Relaxed structures: Fd-3m YPt2(110) on I4/mmm Ba2PbO4(110)

3 cells of YPt2(110) on 3 of Ba2PbO4(110), with [001] along [1-1-1]; the film is strained by +2.8% and −4.7% in the plane and +1.7% along its normal. The learned potential PET-MAD placed the film on the substrate, for up to three pairs of terminations. DFT then relaxed up to 6 Å on each side of the interface, with the rest of the substrate held and the rest of the film rigid, and the same atoms of each slab alone.

The interface (36 Ba, 72 O, 18 Pb, 60 Pt and 30 Y atoms), relaxed in r2SCAN+rVV10:
216
Lattice="3.0479 6.6224 0 -15.2393 6.6224 0 0 0 44.8" pbc="T T F"
O -14.208 6.624 6.634
O -8.112 6.624 6.634
O -2.016 6.624 6.634
O -2.844 2.075 7.718
O -5.891 4.543 7.71
O 0.204 4.543 7.71
Pb -12.37 6.62 7.658
Pb -6.274 6.62 7.658
Pb -0.179 6.62 7.658
O -11.987 8.698 7.718
O -5.891 8.698 7.718
O -8.939 11.165 7.71
Ba -0.055 1.981 7.825
Ba -9.198 4.64 7.826
Ba -3.102 4.64 7.826
Ba -9.199 8.604 7.825
Ba -3.103 8.604 7.825
Ba -12.246 11.262 7.826
O -10.559 6.62 9.107
O -4.463 6.62 9.107
O 1.633 6.62 9.107
O -13.512 6.62 9.473
O -7.416 6.62 9.473
O -1.321 6.62 9.473
O -0.03 2.16 10.747
O -9.176 4.461 10.748
O -3.08 4.461 10.748
O -9.174 8.782 10.747
O -3.078 8.782 10.747
O -12.223 11.083 10.748
Ba -3.001 1.901 10.819
Ba -6.046 4.72 10.82
Ba 0.05 4.72 10.82
Pb -15.23 6.621 10.765
Pb -9.135 6.621 10.765
Pb -3.039 6.621 10.765
Ba -12.145 8.524 10.819
Ba -6.049 8.524 10.819
Ba -9.093 11.342 10.82
O -13.715 6.622 12.331
O -10.667 6.622 12.331
O -7.62 6.622 12.331
O -4.572 6.622 12.331
O -1.524 6.622 12.331
O 1.524 6.622 12.331
Ba 0 1.917 13.855
O -3.048 2.161 13.855
O -6.096 4.462 13.855
O 0 4.462 13.855
Ba -9.144 4.705 13.855
Ba -3.048 4.705 13.855
Pb -12.191 6.622 13.855
Pb -6.096 6.622 13.855
Pb 0 6.622 13.855
Ba -9.144 8.54 13.855
Ba -3.048 8.54 13.855
O -12.191 8.783 13.855
O -6.096 8.783 13.855
O -9.144 11.084 13.855
Ba -12.191 11.327 13.855
O -13.715 6.622 15.379
O -10.667 6.622 15.379
O -7.62 6.622 15.379
O -4.572 6.622 15.379
O -1.524 6.622 15.379
O 1.524 6.622 15.379
Pb 0 0 16.903
Ba -3.048 1.917 16.903
O 0 2.161 16.903
O -9.144 4.461 16.903
O -3.048 4.462 16.903
Ba -6.096 4.705 16.903
Ba 0 4.705 16.903
Pb -9.144 6.622 16.903
Pb -3.048 6.622 16.903
Ba -12.191 8.54 16.903
Ba -6.096 8.54 16.903
O -9.144 8.783 16.903
O -3.048 8.783 16.903
O -12.191 11.084 16.903
Ba -9.144 11.327 16.903
O -13.715 6.622 18.427
O -10.667 6.622 18.427
O -7.62 6.622 18.427
O -4.572 6.622 18.427
O -1.524 6.622 18.427
O 1.524 6.622 18.427
Ba -3.041 4.671 19.746
Ba 0.088 1.871 19.788
O -6.159 4.373 19.832
Ba -9.138 4.72 19.796
Ba -3.094 8.438 19.919
Ba -9.12 8.554 19.896
O -12.001 8.808 19.93
Ba -12.2 11.352 19.888
O 0.131 4.395 19.971
Pb -6.1 6.614 20.007
Pb 0.009 6.573 20.032
Pb -12.161 6.663 19.985
O -9.165 11.122 19.954
O -3.343 2.16 20.06
O -6.087 8.79 20.134
O -4.448 6.279 21.415
O 1.671 7.032 21.405
O -7.644 6.308 21.534
O -13.663 6.904 21.542
O -10.603 6.442 21.636
O -1.475 6.196 21.686
O -9.05 8.925 22.519
O -12.431 11.038 22.533
Ba -6.016 4.518 22.59
Ba -9.358 11.39 22.732
Ba -3.345 1.753 22.824
Ba -11.898 8.599 22.905
Ba 0.076 4.304 23.047
Pb 2.915 6.489 23.144
O -3.264 8.468 23.095
Pb -3.147 6.301 23.226
Pb -9.014 6.849 23.157
Ba -6.339 9.112 23.318
O 0.641 6.357 24.115
O -4.546 3.434 24.517
O -7.552 3.989 24.537
O -10.256 4.637 24.678
O -12.563 6.6 24.732
O -1.793 2.451 24.779
Y -3.228 9.068 25.249
Y -8.481 5.236 25.899
Y 1.363 7.237 25.877
Y -3.145 3.521 26.034
Pt -5.92 7.418 25.983
Y -8.722 11.662 26.049
Pt -10.897 9.749 26.148
Pt 1.748 3.977 26.186
Pt -3.367 6.382 26.206
Y -13.442 7.735 26.238
Pt -8.489 8.325 26.19
Pt -0.772 5.278 26.311
Pt -1.315 7.603 27.333
Pt -11.629 11.924 27.402
Pt -5.448 5.428 27.542
Pt -10.635 7.565 27.464
Pt -6.511 9.453 27.51
Pt -0.245 3.129 27.606
Y -4.266 7.924 28.606
Pt -7.521 4.188 28.745
Pt -10.106 5.216 28.652
Pt 0.08 0.849 28.849
Pt -2.398 2.036 28.805
Pt -4.917 3.141 28.775
Y 0.768 5.626 28.837
Y -7.623 7.093 28.763
Y -9.367 9.931 28.84
Y -2.538 5.068 28.876
Pt -12.615 6.383 28.854
Y -12.689 9.452 28.883
Pt -10.526 7.372 30.204
Pt -1.395 7.529 30.153
Pt -6.468 9.781 30.238
Pt -11.557 11.9 30.192
Pt -0.428 3.001 30.274
Pt -5.537 5.213 30.253
Y -3.33 3.343 31.538
Pt 1.637 4.173 31.537
Pt -0.905 5.273 31.541
Y -8.41 5.55 31.538
Pt -3.443 6.381 31.537
Y 1.52 7.204 31.538
Pt -5.985 7.481 31.541
Y -13.49 7.758 31.538
Pt -8.523 8.588 31.537
Y -3.559 9.412 31.538
Pt -11.064 9.688 31.541
Y -8.639 11.619 31.538
Pt -0.391 3.065 32.911
Pt -5.471 5.272 32.911
Pt -10.551 7.48 32.911
Pt -1.411 7.483 32.911
Pt -6.491 9.69 32.911
Pt -11.571 11.898 32.911
Pt 0.096 0.855 34.304
Pt -2.434 1.979 34.262
Pt -4.984 3.062 34.304
Pt -7.514 4.186 34.262
Y -2.558 4.978 34.281
Pt -10.063 5.269 34.304
Y 0.74 5.572 34.28
Pt -12.594 6.394 34.262
Y -7.637 7.185 34.281
Y -4.34 7.78 34.28
Y -12.717 9.393 34.281
Y -9.42 9.987 34.28
Pt -0.403 3.124 35.572
Pt -5.483 5.331 35.572
Pt -1.399 7.421 35.568
Pt -10.562 7.538 35.572
Pt -6.479 9.629 35.568
Pt -11.559 11.836 35.568
Pt 1.635 4.176 36.926
Pt -3.445 6.384 36.926
Pt -8.524 8.591 36.926
Pt -0.91 5.274 37.009
Pt -5.99 7.482 37.009
Pt -11.069 9.689 37.009
Y -3.26 3.48 37.265
Y -8.34 5.687 37.265
Y 1.44 7.073 37.263
Y -13.42 7.895 37.265
Y -3.639 9.281 37.263
Y -8.719 11.488 37.263
Pt -0.514 2.772 38.191
Pt -5.594 4.98 38.191
Pt -10.674 7.187 38.191
Pt -1.307 7.785 38.188
Pt -6.387 9.992 38.188
Pt -11.467 12.2 38.188

The strained slab of Fd-3m YPt2(110) alone (60 Pt and 30 Y atoms), relaxed in r2SCAN+rVV10:
90
Lattice="3.0479 6.6224 0 -15.2393 6.6224 0 0 0 25.6" pbc="T T F"
Y -3.223 3.509 6.829
Y -8.303 5.716 6.83
Y 1.499 7.089 6.832
Y -13.383 7.923 6.829
Y -3.581 9.297 6.833
Y -8.661 11.504 6.833
Pt -0.875 5.293 7.05
Pt -5.955 7.5 7.049
Pt -11.035 9.708 7.049
Pt 1.667 4.198 7.1
Pt -3.412 6.406 7.1
Pt -8.492 8.613 7.1
Pt -0.475 2.847 7.827
Pt -5.554 5.055 7.829
Pt -10.635 7.262 7.828
Pt -1.247 7.754 7.78
Pt -6.327 9.96 7.782
Pt -11.407 12.168 7.781
Pt -0.15 0.785 9.461
Pt -2.531 2.215 9.473
Pt -5.231 2.991 9.462
Pt -7.611 4.423 9.473
Pt -10.31 5.199 9.462
Pt -12.691 6.629 9.473
Y -2.609 5.117 9.565
Y 0.61 5.579 9.552
Y -7.689 7.326 9.565
Y -4.47 7.786 9.552
Y -12.769 9.532 9.565
Y -9.55 9.994 9.552
Pt -0.362 3.061 10.795
Pt -5.442 5.268 10.795
Pt -10.522 7.476 10.795
Pt -1.378 7.503 10.809
Pt -6.457 9.711 10.809
Pt -11.538 11.918 10.808
Y -3.316 3.353 12.185
Pt 1.651 4.183 12.184
Pt -0.891 5.284 12.189
Y -8.396 5.56 12.185
Pt -3.429 6.391 12.184
Y 1.535 7.214 12.185
Pt -5.971 7.491 12.189
Y -13.476 7.768 12.185
Pt -8.509 8.598 12.184
Y -3.545 9.422 12.185
Pt -11.05 9.698 12.189
Y -8.625 11.629 12.185
Pt -0.377 3.075 13.559
Pt -5.457 5.282 13.559
Pt -10.537 7.49 13.559
Pt -1.397 7.493 13.559
Pt -6.477 9.7 13.559
Pt -11.556 11.908 13.559
Pt -2.42 1.989 14.909
Pt -7.5 4.196 14.909
Y -2.544 4.988 14.928
Y 0.754 5.582 14.927
Pt -12.579 6.404 14.909
Y -7.623 7.196 14.928
Y -4.326 7.79 14.927
Y -12.703 9.403 14.928
Y -9.405 9.997 14.927
Pt 0.11 0.865 14.951
Pt -4.97 3.072 14.951
Pt -10.049 5.28 14.951
Pt -0.389 3.134 16.219
Pt -5.469 5.341 16.219
Pt -1.385 7.432 16.215
Pt -10.548 7.549 16.219
Pt -6.465 9.639 16.215
Pt -11.544 11.847 16.215
Pt 1.649 4.187 17.573
Pt -3.43 6.394 17.573
Pt -8.51 8.601 17.573
Pt -0.896 5.284 17.657
Pt -5.975 7.492 17.657
Pt -11.055 9.699 17.657
Y -3.246 3.49 17.912
Y -8.326 5.697 17.912
Y 1.454 7.083 17.91
Y -13.405 7.905 17.912
Y -3.625 9.291 17.91
Y -8.705 11.498 17.91
Pt -0.5 2.782 18.839
Pt -5.58 4.99 18.839
Pt -10.659 7.197 18.839
Pt -1.293 7.795 18.836
Pt -6.373 10.003 18.836
Pt -11.453 12.21 18.836

The interface (36 Ba, 72 O, 18 Pb, 60 Pt and 30 Y atoms), relaxed in r2SCAN+rVV10:
216
Lattice="3.0479 6.6224 0 -15.2393 6.6224 0 0 0 46.08" pbc="T T F"
O -14.208 6.624 7.044
O -8.112 6.624 7.044
O -2.016 6.624 7.044
O -2.844 2.075 8.128
O -5.891 4.543 8.12
O 0.204 4.543 8.12
Pb -12.37 6.62 8.068
Pb -6.274 6.62 8.068
Pb -0.179 6.62 8.068
O -11.987 8.698 8.128
O -5.891 8.698 8.128
O -8.939 11.165 8.12
Ba -0.055 1.981 8.235
Ba -9.198 4.64 8.236
Ba -3.102 4.64 8.236
Ba -9.199 8.604 8.235
Ba -3.103 8.604 8.235
Ba -12.246 11.262 8.236
O -10.559 6.62 9.517
O -4.463 6.62 9.517
O 1.633 6.62 9.517
O -13.512 6.62 9.883
O -7.416 6.62 9.883
O -1.321 6.62 9.883
Ba -3.001 1.901 11.229
O -0.03 2.16 11.157
O -9.176 4.461 11.158
O -3.08 4.461 11.158
Ba -6.046 4.72 11.23
Ba 0.05 4.72 11.23
Pb -15.23 6.621 11.175
Pb -9.135 6.621 11.175
Pb -3.039 6.621 11.175
Ba -12.145 8.524 11.229
Ba -6.049 8.524 11.229
O -9.174 8.782 11.157
O -3.078 8.782 11.157
O -12.223 11.083 11.158
Ba -9.093 11.342 11.23
O -13.715 6.622 12.742
O -10.667 6.622 12.742
O -7.62 6.622 12.742
O -4.572 6.622 12.742
O -1.524 6.622 12.742
O 1.524 6.622 12.742
Ba 0 1.917 14.265
O -3.048 2.161 14.265
O -6.096 4.462 14.265
O 0 4.462 14.265
Ba -9.144 4.705 14.265
Ba -3.048 4.705 14.265
Pb -12.191 6.622 14.265
Pb -6.096 6.622 14.265
Pb 0 6.622 14.265
Ba -9.144 8.54 14.265
Ba -3.048 8.54 14.265
O -12.191 8.783 14.265
O -6.096 8.783 14.265
O -9.144 11.084 14.265
Ba -12.191 11.327 14.265
O -13.715 6.622 15.789
O -10.667 6.622 15.789
O -7.62 6.622 15.789
O -4.572 6.622 15.789
O -1.524 6.622 15.789
O 1.524 6.622 15.789
Pb 0 0 17.313
Ba -3.048 1.917 17.313
O 0 2.161 17.313
O -9.144 4.461 17.313
O -3.048 4.462 17.313
Ba -6.096 4.705 17.313
Ba 0 4.705 17.313
Pb -9.144 6.622 17.313
Pb -3.048 6.622 17.313
Ba -12.191 8.54 17.313
Ba -6.096 8.54 17.313
O -9.144 8.783 17.313
O -3.048 8.783 17.313
O -12.191 11.084 17.313
Ba -9.144 11.327 17.313
O -13.715 6.622 18.837
O -10.667 6.622 18.837
O -7.62 6.622 18.837
O -4.572 6.622 18.837
O -1.524 6.622 18.837
O 1.524 6.622 18.837
O -2.969 2.238 20.204
Ba -3.114 8.531 20.189
O -9.233 11.048 20.247
Ba 0.084 1.953 20.303
O -5.994 4.415 20.345
Ba -9.211 4.717 20.337
Ba -3.02 4.81 20.3
Ba -9.196 8.501 20.347
O -0.133 4.548 20.445
Pb -12.191 6.563 20.374
Pb -6.123 6.584 20.407
Pb -0.004 6.676 20.375
O -12.143 8.726 20.394
O -6.091 8.757 20.378
Ba -12.171 11.339 20.378
O -7.756 6.417 21.864
O -13.711 6.637 21.925
O -1.547 7.043 21.929
O -10.754 6.32 21.976
O -4.587 6.638 21.995
O 1.489 6.68 21.963
Ba -2.723 2.217 22.909
O 0.031 2.327 22.924
O -9.137 8.851 22.957
O -12.212 10.982 22.977
Ba -6.454 8.459 23.207
Ba -12.125 8.565 23.211
Ba -6.167 4.633 23.273
Ba -9.438 11.242 23.355
Pb 0.024 0.142 23.469
Ba 0.291 4.68 23.459
Pb -9.248 6.63 23.646
Pb -2.959 6.948 23.636
O -8.694 4.159 23.739
O -2.682 4.759 23.723
O -6.848 6.494 24.786
O -2.111 2.25 25.423
O -5.014 3.551 25.368
O -12.113 6.745 25.565
Pt -5.897 10.425 25.749
Y -2.994 4.191 25.768
Pt -1.044 7.777 25.786
Pt -11.453 12.602 25.906
Y -7.647 6.17 26.612
Y -11.121 5.419 26.932
Y -1.33 1.076 26.964
Pt -0.481 5.476 27.041
Y -12.949 8.103 27.026
Pt -10.581 10.043 27.038
Y -6.103 3.072 27.07
Pt -3.069 6.697 27.098
Pt -5.444 7.953 27.117
Pt 2.021 4.463 27.173
Pt -8.008 9.078 27.15
Pt -10.007 7.8 28.276
Pt 0.041 3.347 28.437
Pt -5.144 5.655 28.38
Pt -5.944 10.144 28.392
Pt -0.985 7.63 28.491
Pt -11.137 12.132 28.467
Y -2.264 5.071 29.409
Pt -12.149 6.805 29.65
Pt -4.649 3.312 29.689
Y -7.236 7.533 29.68
Y -8.991 10.344 29.735
Pt 0.496 1.118 29.776
Pt -2.025 2.225 29.82
Pt -9.684 5.595 29.815
Y 1.088 5.858 29.804
Y -3.934 8.029 29.835
Y -12.318 9.753 29.789
Pt -7.109 4.582 29.894
Pt -10.139 7.819 31.124
Pt -1.008 7.809 31.15
Pt -6.074 9.966 31.094
Pt -11.023 12.208 31.138
Pt 0.023 3.32 31.184
Pt -4.961 5.508 31.168
Y -1.074 0.89 32.5
Y -6.153 3.098 32.5
Y -2.877 3.651 32.5
Y -11.233 5.305 32.5
Pt -0.451 5.582 32.503
Y -7.957 5.858 32.5
Pt -2.989 6.689 32.499
Pt -5.531 7.789 32.503
Y -13.036 8.066 32.5
Pt -8.069 8.896 32.499
Pt -10.611 9.997 32.503
Pt -13.149 11.104 32.499
Pt -0.945 7.836 33.787
Pt -6.025 10.043 33.787
Pt -11.105 12.251 33.787
Pt 0.094 3.42 33.939
Pt -4.986 5.628 33.939
Pt -10.066 7.835 33.939
Pt -1.956 2.253 35.184
Pt -4.488 3.386 35.213
Pt -7.035 4.461 35.184
Y -2.081 5.255 35.166
Pt -9.568 5.593 35.213
Y 1.218 5.871 35.237
Pt -12.115 6.668 35.184
Y -7.16 7.463 35.166
Pt -14.648 7.801 35.213
Y -3.861 8.079 35.237
Y -12.24 9.67 35.166
Y -8.941 10.286 35.237
Pt -0.981 7.699 36.457
Pt -6.061 9.906 36.457
Pt -11.141 12.114 36.457
Pt -0.181 2.881 37.112
Pt -5.261 5.089 37.112
Pt -10.34 7.296 37.112
Pt -3.083 6.534 37.642
Pt -8.163 8.742 37.642
Pt -13.243 10.949 37.642
Pt -0.498 5.412 37.691
Pt -5.578 7.619 37.691
Pt -10.658 9.827 37.691
Y -2.899 3.583 37.982
Y -7.978 5.79 37.982
Y -13.058 7.998 37.982
Y -1.217 0.549 38.382
Y -6.296 2.756 38.382
Y -11.376 4.964 38.382
Pt -0.88 7.897 39.061
Pt -5.96 10.105 39.061
Pt -11.04 12.312 39.061

The strained slab of Fd-3m YPt2(110) alone (60 Pt and 30 Y atoms), relaxed in r2SCAN+rVV10:
90
Lattice="3.0479 6.6224 0 -15.2393 6.6224 0 0 0 26.88" pbc="T T F"
Pt -0.96 7.761 6.874
Pt -6.039 9.967 6.874
Pt -11.121 12.175 6.874
Y 1.772 7.068 7.564
Y -3.307 9.276 7.566
Y -8.388 11.481 7.562
Y -2.967 3.451 7.992
Y -8.047 5.657 7.991
Y -13.127 7.864 7.991
Pt -0.548 5.293 8.252
Pt -3.135 6.409 8.296
Pt -5.627 7.501 8.253
Pt -8.216 8.614 8.296
Pt -10.708 9.706 8.252
Pt -13.294 10.824 8.297
Pt -0.243 2.745 8.739
Pt -5.322 4.953 8.74
Pt -10.404 7.157 8.737
Pt -1.032 7.599 9.465
Pt -6.114 9.807 9.464
Pt -11.189 12.012 9.464
Pt -1.966 2.158 10.728
Pt -4.491 3.336 10.695
Pt -7.046 4.364 10.727
Pt -9.57 5.544 10.696
Y 1.187 5.774 10.707
Pt -12.125 6.574 10.729
Pt -14.651 7.749 10.695
Y -3.895 7.981 10.707
Y -8.973 10.19 10.706
Y -2.107 5.176 10.809
Y -7.188 7.383 10.808
Y -12.266 9.59 10.808
Pt 0.052 3.333 12.042
Pt -5.03 5.54 12.043
Pt -10.108 7.749 12.043
Pt -0.983 7.764 12.113
Pt -6.063 9.971 12.113
Pt -11.143 12.178 12.113
Y -1.105 0.827 13.466
Y -6.185 3.035 13.466
Y -2.908 3.588 13.466
Y -11.265 5.242 13.466
Pt -0.483 5.519 13.47
Y -7.988 5.795 13.466
Pt -3.021 6.626 13.465
Pt -5.562 7.726 13.47
Y -13.068 8.003 13.466
Pt -8.101 8.834 13.465
Pt -10.642 9.934 13.47
Pt -13.18 11.041 13.465
Pt -0.977 7.773 14.753
Pt -6.056 9.981 14.753
Pt -11.136 12.188 14.753
Pt 0.062 3.357 14.905
Pt -5.017 5.565 14.905
Pt -10.097 7.772 14.905
Pt -1.987 2.19 16.15
Pt -7.067 4.398 16.15
Y -2.112 5.192 16.132
Pt -12.147 6.605 16.15
Y -7.192 7.4 16.132
Y -12.272 9.607 16.132
Pt -4.52 3.323 16.179
Pt -9.6 5.531 16.179
Y 1.187 5.808 16.203
Pt -14.68 7.738 16.179
Y -3.893 8.016 16.203
Y -8.973 10.223 16.203
Pt -1.013 7.636 17.423
Pt -6.093 9.844 17.423
Pt -11.172 12.051 17.423
Pt -0.212 2.818 18.078
Pt -5.292 5.026 18.078
Pt -10.372 7.233 18.078
Pt -3.115 6.471 18.608
Pt -8.195 8.679 18.608
Pt -13.275 10.886 18.608
Pt -0.53 5.349 18.657
Pt -5.609 7.557 18.657
Pt -10.689 9.764 18.657
Y -2.93 3.52 18.948
Y -8.01 5.728 18.948
Y -13.09 7.935 18.948
Y 1.799 7.108 19.348
Y -3.28 9.316 19.348
Y -8.36 11.523 19.348
Pt -0.911 7.835 20.027
Pt -5.991 10.042 20.027
Pt -11.071 12.249 20.027

The interface (36 Ba, 72 O, 18 Pb, 60 Pt and 30 Y atoms), relaxed in r2SCAN+rVV10:
216
Lattice="3.0479 6.6224 0 -15.2393 6.6224 0 0 0 44.8" pbc="T T F"
O -14.208 6.624 6.888
O -8.112 6.624 6.888
O -2.016 6.624 6.888
Pb -12.37 6.62 7.912
Pb -6.274 6.62 7.912
Pb -0.179 6.62 7.912
O -2.844 2.075 7.972
O -5.891 4.543 7.964
O 0.204 4.543 7.964
O -11.987 8.698 7.972
O -5.891 8.698 7.972
O -8.939 11.165 7.964
Ba -0.055 1.981 8.079
Ba -9.198 4.64 8.08
Ba -3.102 4.64 8.08
Ba -9.199 8.604 8.079
Ba -3.103 8.604 8.079
Ba -12.246 11.262 8.08
O -10.559 6.62 9.361
O -4.463 6.62 9.361
O 1.633 6.62 9.361
O -13.512 6.62 9.727
O -7.416 6.62 9.727
O -1.321 6.62 9.727
O -0.03 2.16 11.001
O -9.176 4.461 11.002
O -3.08 4.461 11.002
Pb -15.23 6.621 11.019
Pb -9.135 6.621 11.019
Pb -3.039 6.621 11.019
O -9.174 8.782 11.001
O -3.078 8.782 11.001
O -12.223 11.083 11.002
Ba -3.001 1.901 11.073
Ba -6.046 4.72 11.074
Ba 0.05 4.72 11.074
Ba -12.145 8.524 11.073
Ba -6.049 8.524 11.073
Ba -9.093 11.342 11.074
O -13.715 6.622 12.586
O -10.667 6.622 12.586
O -7.62 6.622 12.586
O -4.572 6.622 12.586
O -1.524 6.622 12.586
O 1.524 6.622 12.586
Ba 0 1.917 14.11
O -3.048 2.161 14.11
O -6.096 4.462 14.11
O 0 4.462 14.11
Ba -9.144 4.705 14.11
Ba -3.048 4.705 14.11
Pb -12.191 6.622 14.11
Pb -6.096 6.622 14.11
Pb 0 6.622 14.11
Ba -9.144 8.54 14.11
Ba -3.048 8.54 14.11
O -12.191 8.783 14.11
O -6.096 8.783 14.11
O -9.144 11.084 14.11
Ba -12.191 11.327 14.11
O -13.715 6.622 15.633
O -10.667 6.622 15.633
O -7.62 6.622 15.633
O -4.572 6.622 15.633
O -1.524 6.622 15.633
O 1.524 6.622 15.633
Pb 0 0 17.157
Ba -3.048 1.917 17.157
O 0 2.161 17.157
O -9.144 4.461 17.157
O -3.048 4.462 17.157
Ba -6.096 4.705 17.157
Ba 0 4.705 17.157
Pb -9.144 6.622 17.157
Pb -3.048 6.622 17.157
Ba -12.191 8.54 17.157
Ba -6.096 8.54 17.157
O -9.144 8.783 17.157
O -3.048 8.783 17.157
O -12.191 11.084 17.157
Ba -9.144 11.327 17.157
O -13.715 6.622 18.681
O -10.667 6.622 18.681
O -7.62 6.622 18.681
O -4.572 6.622 18.681
O -1.524 6.622 18.681
O 1.524 6.622 18.681
Ba -3.001 4.75 20.042
Ba 0.092 1.924 20.141
O -6.163 4.34 20.059
Ba -9.235 4.665 20.119
Ba -3.091 8.431 20.142
O -3.098 2.252 20.163
Pb -6.112 6.526 20.234
Pb -12.189 6.609 20.237
Ba -9.188 8.496 20.203
O -12.112 8.767 20.181
O -9.214 11.079 20.16
Ba -12.142 11.342 20.183
O -0.05 4.514 20.322
Pb 0.015 6.696 20.259
O -6.021 8.694 20.392
O -7.765 6.323 21.726
O 1.65 6.929 21.726
O -4.561 6.236 21.809
O -10.694 6.372 21.79
O -13.657 6.853 21.826
O -1.522 6.786 21.852
O -12.409 11.008 22.74
Ba -6.347 4.384 22.821
O -9.2 8.825 22.758
Ba -2.85 2.183 23.042
Ba 0.285 4.856 23.122
Ba -12.017 8.63 23.148
Ba -6.293 8.23 23.191
Ba -9.106 11.205 23.192
Pb -15.174 6.596 23.398
Pb -9.202 6.589 23.413
O -9.356 4.153 23.632
Pb -3.031 6.436 23.593
O -0.27 2.428 23.692
O -3.675 8.56 23.695
O -6.937 5.97 24.615
O 0.773 6.957 24.608
O -4.417 3.442 25.037
O -12.223 6.56 25.47
Pt -1.058 7.3 25.634
Pt -6.222 10.252 25.645
Pt -0.171 2.9 25.707
Pt -5.069 5.575 25.706
Y -3.27 9.135 25.699
Pt -10 7.483 25.808
Pt -11.354 12.204 25.778
Y 1.657 7.151 26.527
Y -7.767 5.842 26.562
Y -3.198 3.557 26.818
Y -13.178 7.927 26.91
Y -11.301 5.207 26.951
Pt -5.565 7.818 27.011
Pt -10.702 9.851 27.016
Pt 1.948 4.268 27.077
Pt -3.071 6.569 27.128
Pt -8.12 8.825 27.133
Pt -0.701 5.206 27.167
Pt -0.002 3.085 28.397
Pt -5.123 5.552 28.437
Pt -0.959 7.613 28.359
Pt -10.175 7.723 28.434
Pt -6.074 9.976 28.359
Pt -11.225 11.991 28.419
Y -3.871 8.173 29.416
Pt -4.554 3.273 29.696
Y -2.235 5.162 29.728
Y 1.092 5.755 29.66
Pt -12.242 6.586 29.723
Y -7.216 7.388 29.671
Y -12.381 9.57 29.72
Y -9.034 10.161 29.744
Pt -2.043 2.127 29.79
Pt -7.168 4.459 29.805
Pt -9.752 5.449 29.787
Pt -14.781 7.606 29.81
Pt -0.017 3.239 31.105
Pt -5.097 5.446 31.105
Pt -10.177 7.653 31.105
Pt -1.03 7.651 31.105
Pt -6.109 9.858 31.105
Pt -11.189 12.066 31.105
Y -1.15 0.753 32.477
Y -6.229 2.96 32.477
Y -2.953 3.514 32.477
Y -11.309 5.168 32.477
Pt -0.527 5.444 32.48
Y -8.033 5.721 32.477
Pt -3.065 6.552 32.476
Pt -5.607 7.652 32.48
Y -13.112 7.928 32.477
Pt -8.145 8.759 32.476
Pt -10.687 9.859 32.48
Pt -13.225 10.966 32.476
Pt -0.018 3.231 33.853
Pt -5.097 5.439 33.853
Pt -10.177 7.646 33.853
Pt -1.028 7.658 33.852
Pt -6.108 9.866 33.852
Pt -11.187 12.073 33.852
Y -2.149 5.165 35.082
Y 1.11 5.712 35.083
Y -7.229 7.373 35.082
Y -3.97 7.919 35.083
Y -12.309 9.58 35.082
Y -9.049 10.127 35.083
Pt -2.047 2.134 35.197
Pt -4.587 3.239 35.19
Pt -7.127 4.341 35.197
Pt -9.667 5.446 35.19
Pt -12.206 6.548 35.197
Pt -14.747 7.653 35.19
Pt -0.151 2.939 36.943
Pt -5.231 5.146 36.943
Pt -10.311 7.354 36.943
Pt -0.903 7.933 36.924
Pt -5.982 10.141 36.924
Pt -11.062 12.348 36.924
Pt -0.525 5.439 37.522
Pt -3.066 6.538 37.494
Pt -5.604 7.646 37.522
Pt -8.146 8.745 37.494
Pt -10.684 9.854 37.522
Pt -13.226 10.953 37.494
Y -1.221 0.593 37.9
Y -6.301 2.8 37.9
Y -2.876 3.655 37.894
Y -11.381 5.008 37.9
Y -7.956 5.863 37.894
Y -13.036 8.07 37.894

The strained slab of Fd-3m YPt2(110) alone (60 Pt and 30 Y atoms), relaxed in r2SCAN+rVV10:
90
Lattice="3.0479 6.6224 0 -15.2393 6.6224 0 0 0 25.6" pbc="T T F"
Pt -0.144 2.916 6.759
Pt -5.223 5.123 6.759
Pt -10.304 7.331 6.759
Pt -0.927 7.981 6.759
Pt -6.006 10.189 6.759
Pt -11.086 12.396 6.759
Y -1.217 0.641 7.795
Y -6.297 2.849 7.798
Y -2.9 3.631 7.801
Y -11.376 5.057 7.799
Y -7.979 5.84 7.797
Y -13.059 8.047 7.799
Pt -0.532 5.447 7.895
Pt -5.612 7.655 7.894
Pt -10.692 9.862 7.895
Pt -3.072 6.551 7.983
Pt -8.152 8.759 7.983
Pt -13.232 10.966 7.983
Pt -0.027 3.324 9.356
Pt -5.107 5.531 9.356
Pt -1.036 7.571 9.356
Pt -10.186 7.738 9.356
Pt -6.115 9.778 9.356
Pt -11.196 11.986 9.356
Pt 0.463 1.028 10.635
Pt -4.617 3.235 10.635
Pt -9.697 5.442 10.635
Pt -2.067 2.154 10.675
Pt -7.146 4.362 10.675
Y -2.185 5.169 10.69
Y 1.103 5.735 10.686
Pt -12.226 6.569 10.675
Y -7.266 7.376 10.688
Y -3.978 7.942 10.687
Y -12.345 9.584 10.689
Y -9.057 10.15 10.688
Pt -0.026 3.241 12.041
Pt -5.106 5.449 12.041
Pt -10.185 7.656 12.041
Pt -1.038 7.654 12.041
Pt -6.118 9.861 12.041
Pt -11.198 12.069 12.041
Y -1.158 0.756 13.413
Y -6.238 2.963 13.413
Y -2.961 3.517 13.413
Y -11.318 5.171 13.413
Pt -0.536 5.447 13.416
Y -8.041 5.724 13.413
Pt -3.074 6.555 13.412
Pt -5.615 7.655 13.416
Y -13.121 7.931 13.413
Pt -8.153 8.762 13.412
Pt -10.695 9.862 13.416
Pt -13.233 10.97 13.412
Pt -0.026 3.234 14.789
Pt -5.106 5.442 14.789
Pt -10.186 7.649 14.789
Pt -1.036 7.661 14.788
Pt -6.116 9.869 14.788
Pt -11.196 12.076 14.788
Y -2.158 5.168 16.018
Y 1.102 5.715 16.019
Y -7.237 7.376 16.018
Y -3.978 7.922 16.019
Y -12.317 9.583 16.018
Y -9.058 10.13 16.019
Pt -2.055 2.136 16.133
Pt -4.596 3.241 16.126
Pt -7.135 4.344 16.133
Pt -9.675 5.449 16.126
Pt -12.215 6.551 16.133
Pt -14.755 7.656 16.126
Pt -0.16 2.942 17.879
Pt -5.239 5.149 17.879
Pt -10.319 7.356 17.879
Pt -0.911 7.936 17.86
Pt -5.991 10.144 17.86
Pt -11.071 12.351 17.86
Pt -3.075 6.541 18.43
Pt -8.155 8.748 18.43
Pt -13.234 10.956 18.43
Pt -0.533 5.442 18.458
Pt -5.613 7.649 18.458
Pt -10.693 9.857 18.458
Y -1.23 0.596 18.836
Y -6.309 2.803 18.836
Y -2.885 3.658 18.83
Y -11.389 5.011 18.836
Y -7.965 5.866 18.83
Y -13.044 8.073 18.83
